Relaxed surfaces of PdSnS (P213)

Miller indices refer to the conventional cell with roughly a = 6.2 Å. A slab's termination, or an adsorbate's site, needn't be the most stable one. Unless it was free, the lattice is the bulk crystal's, which may come from another functional.

A (100) slab (8 Pd, 8 S and 8 Sn atoms), relaxed in r2SCAN:
24
Lattice="6.1723 0 0 0 6.1723 0 0 0 25.0384" pbc="T T F"
S 2.103 1.09 7.28
Pd 6.013 0.518 7.751
Sn 0.722 4.344 7.793
Pd 2.989 3.168 7.975
Sn 3.741 5.648 8.391
S 5.247 2.563 8.522
Sn 2.342 2.014 10.3
S 0.868 5.047 10.385
Pd 6.1 2.871 10.946
Pd 3.091 5.796 11.029
Sn 5.479 0.435 11.625
S 3.845 3.543 11.672
S 2.328 0.457 13.367
Sn 0.693 3.521 13.413
Pd 3.081 2.71 14.01
Pd 0.072 5.957 14.092
S 5.304 1.961 14.653
Sn 3.83 5.1 14.739
S 0.926 5.649 16.517
Sn 2.432 2.562 16.648
Pd 3.183 0.081 17.063
Sn 5.45 1.258 17.245
Pd 0.16 3.604 17.287
S 4.07 4.176 17.758

A (110) slab (12 Pd, 12 S and 12 Sn atoms), relaxed in r2SCAN:
36
Lattice="6.1723 0 0 0 8.7289 0 0 0 27.3124" pbc="T T F"
S 0.707 1.181 7.178
S 5.421 5.707 8.091
Pd 3.251 6.572 8.22
Pd 2.856 1.826 8.324
Sn 0.873 7.642 8.395
Sn 5.428 2.08 9.105
Sn 2.37 4.257 9.184
Pd 6.108 4.462 10.238
Sn 3.862 7.762 10.434
S 2.318 1.048 10.496
Pd 0.074 0.023 10.611
S 3.8 4.358 11.337
S 0.755 6.496 11.497
Pd 3.159 2.201 12.487
Sn 0.703 3.242 12.498
Pd 3.011 6.425 12.528
S 5.431 1.164 12.643
Sn 5.448 6.543 13.57
Sn 2.362 0.003 13.742
S 2.345 5.383 14.67
Pd 6.097 0.121 14.784
Sn 3.79 3.304 14.814
Pd 0.073 4.346 14.826
S 3.842 0.051 15.815
S 0.714 2.189 15.975
Pd 3.16 6.524 16.701
S 5.404 5.499 16.817
Sn 0.776 7.514 16.878
Pd 3.022 2.084 17.074
Sn 5.456 2.29 18.128
Sn 2.342 4.466 18.208
Sn 3.959 7.634 18.918
Pd 5.942 4.721 18.989
Pd 0.165 8.703 19.093
S 2.335 0.84 19.221
S 3.793 5.366 20.134

A (201) slab (16 Pd, 16 S and 16 Sn atoms), relaxed in r2SCAN:
48
Lattice="6.1723 0 0 0 13.8017 0 0 0 24.7885" pbc="T T F"
Sn 4.535 12.927 7.32
Pd 3.184 8.152 7.724
S 1.144 3.812 7.821
S 5.336 7.203 7.784
Sn 0.75 9.081 7.901
Pd 5.706 2.203 8.057
S 3.606 1.377 8.254
S 2.316 12.047 8.555
Pd 6.092 11.339 8.931
Pd 3.253 3.804 8.957
Sn 3.806 10.127 9.312
Sn 2.494 6.268 9.436
Sn 5.69 4.404 9.744
Sn 0.762 1.073 10.038
Pd 3.142 13.764 10.226
Pd 0.053 6.93 10.267
S 5.43 12.902 10.613
S 0.843 9.273 10.714
S 3.966 7.198 11.294
S 2.432 3.749 11.365
Pd 0.184 2.851 11.84
Pd 3.077 9.548 11.757
Sn 3.911 1.805 12.011
Sn 2.416 12.097 12.139
Sn 5.502 9.985 12.65
Sn 0.825 6.476 12.778
Pd 3.27 5.43 12.949
Pd 6.163 12.534 13.032
S 5.519 4.532 13.423
S 0.88 1.083 13.495
S 3.929 12.81 14.075
S 2.344 9.181 14.176
Pd 3.139 1.351 14.521
Pd 0.056 8.318 14.562
Sn 3.849 7.208 14.75
Sn 2.604 3.877 15.044
Sn 5.58 2.013 15.352
Sn 0.72 11.955 15.476
Pd 0.167 4.477 15.831
Pd 3.006 10.744 15.857
S 5.402 10.036 16.233
S 0.52 6.904 16.534
Pd 2.62 6.078 16.731
Sn 3.836 13.002 16.888
S 2.25 1.078 17.004
S 4.231 4.469 16.967
Pd 0.098 0.129 17.064
Sn 1.449 9.155 17.468

A (210) slab (16 Pd, 16 S and 16 Sn atoms), relaxed in r2SCAN:
48
Lattice="6.1723 0 0 0 13.8017 0 0 0 25.2611" pbc="T T F"
S 3.529 11.938 7.854
Pd 5.584 12.819 8.024
Sn 4.103 1.794 8.055
Sn 5.17 5 8.067
S 5.137 8.708 8.313
Pd 3.023 9.758 8.55
S 1.08 0.495 8.739
S 2.691 3.903 8.739
Pd 0.262 2.868 8.814
Sn 0.553 10.643 8.788
Sn 1.983 7.567 9.406
Pd 3.209 13.695 9.705
Pd 5.758 6.862 9.834
Sn 5.658 13.486 10.681
S 5.435 3.09 10.916
S 3.705 6.517 10.908
Sn 4.018 10.146 11.033
Pd 3.149 4.153 11.188
Pd 0.254 11.066 11.384
Sn 0.666 5.09 11.519
S 2.482 12.045 11.509
Sn 2.512 1.65 11.576
S 0.94 8.717 11.702
Pd 0.084 1.418 12.589
Pd 3.17 8.243 12.672
S 4.026 0.944 13.559
Sn 3.752 4.571 13.742
Sn 5.598 8.011 13.685
S 5.568 11.418 13.752
Pd 3.34 12.397 13.877
Pd 0.063 5.508 14.073
Sn 0.932 13.317 14.229
S 2.348 6.571 14.345
S 0.619 3.144 14.353
Sn 2.572 9.977 14.58
Pd 2.672 2.799 15.427
Pd 0.122 9.768 15.556
Sn 5.069 2.094 15.855
Pd 3.348 6.793 16.448
S 5.777 5.759 16.522
S 4.166 9.166 16.522
Sn 3.639 12.82 16.473
Pd 6.109 13.705 16.711
S 2.051 0.953 16.949
Sn 2.083 4.661 17.194
Sn 1.017 7.867 17.206
Pd 2.498 10.643 17.237
S 0.443 11.525 17.407
